Relaxed structures: bilayer NbReTe4

The layers stand free in vacuum.

The bilayer (4 Nb, 4 Re and 16 Te atoms), relaxed in r2SCAN+rVV10:
24
Lattice="3.5148 0 0 0 12.6641 0 0 0 25.92" pbc="T T F"
Te 1.757 8.558 7.324
Te 1.757 2.375 7.355
Te 0 5.406 7.94
Te 0 11.78 7.862
Re 0 2.988 9.293
Nb 0 9.23 9.318
Nb 1.757 0.678 9.504
Re 1.757 6.912 9.479
Te 1.757 4.494 10.81
Te 1.757 10.794 10.952
Te 0 7.489 11.432
Te 0 1.379 11.488
Te 0 4.147 14.411
Te 0 10.264 14.47
Te 1.757 0.872 14.969
Te 1.757 7.263 15.087
Nb 1.757 3.433 16.392
Re 1.757 9.675 16.426
Re 0 5.752 16.6
Nb 0 11.987 16.604
Te 0 8.164 17.96
Te 0 1.886 18.05
Te 1.757 5.134 18.536
Te 1.757 11.31 18.596

One layer alone (2 Nb, 2 Re and 8 Te atoms), relaxed in r2SCAN+rVV10:
12
Lattice="3.5148 0 0 0 12.6641 0 0 0 25.92" pbc="T T F"
Te 0 4.123 14.418
Te 0 10.278 14.484
Te 1.757 0.876 14.947
Te 1.757 7.264 15.067
Nb 1.757 3.428 16.404
Re 1.757 9.676 16.425
Re 0 5.749 16.592
Nb 0 11.997 16.613
Te 0 8.162 17.949
Te 0 1.885 18.07
Te 1.757 5.146 18.533
Te 1.757 11.302 18.598
